Relaxed crystal structures

BaGdO (P4/nmm), relaxed in r2SCAN:
{"group": "P4/nmm", "origin": 2, "cell": {"a": 4.07, "c": 12.638}, "sites": [["Ba", "2c", 0.25, 0.25, 0.3513], ["Gd", "2c", 0.25, 0.25, 0.9179], ["O", "2a", 0.75, 0.25, 0]]}

GdO (P21/m), relaxed in r2SCAN:
{"group": "P2_1/m", "cell": {"a": 3.979, "b": 3.972, "c": 5.643, "beta": 98.01}, "sites": [["Gd", "2e", 0.2115, 0.25, 0.3043], ["O", "2e", 0.7502, 0.25, 0.4988]]}

GdO (P-3m1), relaxed in r2SCAN:
{"group": "P-3m1", "cell": {"a": 3.801, "c": 6.322}, "sites": [["Gd", "2d", "1/3", "2/3", 0.2676], ["O", "2d", "1/3", "2/3", 0.6411]]}

BaGdO (P4/nmm), relaxed in r2SCAN:
{"group": "P4/nmm", "origin": 2, "cell": {"a": 4.041, "c": 51.414}, "sites": [["Ba", "2c", 0.25, 0.25, 0.247], ["Ba", "2c", 0.25, 0.25, 0.3915], ["Ba", "2c", 0.25, 0.25, 0.5362], ["Ba", "2c", 0.25, 0.25, 0.6804], ["Gd", "2c", 0.25, 0.25, 0.0334], ["Gd", "2c", 0.25, 0.25, 0.1406], ["Gd", "2c", 0.25, 0.25, 0.9255], ["Gd", "2c", 0.25, 0.25, 0.8183], ["O", "4f", 0.75, 0.25, 0.054], ["O", "4f", 0.75, 0.25, 0.1616]]}

GdO (P4/mmm), relaxed in r2SCAN:
{"group": "P4/mmm", "cell": {"a": 3.966, "c": 10.795}, "sites": [["Gd", "1a", 0, 0, 0], ["Gd", "1b", 0, 0, 0.5], ["Gd", "2h", 0.5, 0.5, 0.2165], ["O", "4i", 0, 0.5, 0.1298]]}

BaGdO (P4/mmm), relaxed in r2SCAN:
{"group": "P4/mmm", "cell": {"a": 4.075, "c": 25.309}, "sites": [["Ba", "1a", 0, 0, 0], ["Gd", "2h", 0.5, 0.5, 0.1355], ["O", "4i", 0, 0.5, 0.1764], ["Gd", "2g", 0, 0, 0.2172], ["Ba", "2h", 0.5, 0.5, 0.3532], ["Ba", "1b", 0, 0, 0.5]]}

BaGdO (P21/m), relaxed in r2SCAN:
{"group": "P2_1/m", "cell": {"a": 4.047, "b": 4.04, "c": 51.399, "beta": 91.02}, "sites": [["Ba", "2e", 0.191, 0.25, 0.2471], ["Ba", "2e", 0.2248, 0.25, 0.3915], ["Ba", "2e", 0.2583, 0.25, 0.5362], ["Ba", "2e", 0.2911, 0.25, 0.6804], ["Gd", "2e", 0.2204, 0.25, 0.0335], ["Gd", "2e", 0.1673, 0.25, 0.1407], ["Gd", "2e", 0.2696, 0.25, -0.0746], ["Gd", "2e", 0.323, 0.25, -0.1817], ["O", "2e", 0.7254, 0.25, 0.054], ["O", "2e", 0.6725, 0.25, 0.1615], ["O", "2e", 0.7747, 0.25, -0.054], ["O", "2e", 0.8277, 0.25, -0.1617]]}

BaGdO (P4/nmm), relaxed in r2SCAN:
{"group": "P4/nmm", "origin": 2, "cell": {"a": 4.039, "c": 25.826}, "sites": [["Ba", "2c", 0.25, 0.25, 0.2845], ["Ba", "2c", 0.25, 0.25, 0.5711], ["Gd", "2c", 0.25, 0.25, 0.0655], ["Gd", "2c", 0.25, 0.25, 0.8526], ["O", "4f", 0.75, 0.25, 0.1072]]}

BaGdO (I4/mmm), relaxed in r2SCAN:
{"group": "I4/mmm", "cell": {"a": 4.068, "c": 51.938}, "sites": [["Ba", "4e", 0, 0, 0.1431], ["Ba", "4e", 0, 0, 0.2852], ["Gd", "4e", 0, 0, 0.0358], ["Gd", "4e", 0, 0, 0.4244], ["O", "8g", 0, 0.5, 0.0555]]}

BaGdO (P21/c), relaxed in r2SCAN:
{"group": "P2_1/c", "cell": {"a": 26.192, "b": 4.018, "c": 8.071, "beta": 91.55}, "sites": [["Ba", "4e", 0.2834, 0.2594, 0.1059], ["Ba", "4e", 0.5717, 0.2497, 0.1315], ["Gd", "4e", 0.0645, 0.25, 0.0819], ["Gd", "4e", 0.854, 0.25, 0.1607], ["O", "4e", 0.1056, 0.7499, 0.0859], ["O", "4e", 0.1053, 0.25, 0.3357]]}

BaGdO (P4/nmm), relaxed in r2SCAN:
{"group": "P4/nmm", "origin": 2, "cell": {"a": 4.027, "c": 78.219}, "sites": [["Ba", "2c", 0.25, 0.25, 0.2371], ["Ba", "2c", 0.25, 0.25, 0.3338], ["Ba", "2c", 0.25, 0.25, 0.4293], ["Ba", "2c", 0.25, 0.25, 0.5235], ["Ba", "2c", 0.25, 0.25, 0.6183], ["Ba", "2c", 0.25, 0.25, 0.7143], ["Gd", "2c", 0.25, 0.25, 0.0219], ["Gd", "2c", 0.25, 0.25, 0.0928], ["Gd", "2c", 0.25, 0.25, 0.1633], ["Gd", "2c", 0.25, 0.25, 0.9508], ["Gd", "2c", 0.25, 0.25, 0.8799], ["Gd", "2c", 0.25, 0.25, 0.8094], ["O", "4f", 0.75, 0.25, 0.0355], ["O", "4f", 0.75, 0.25, 0.1064], ["O", "4f", 0.75, 0.25, 0.1772]]}
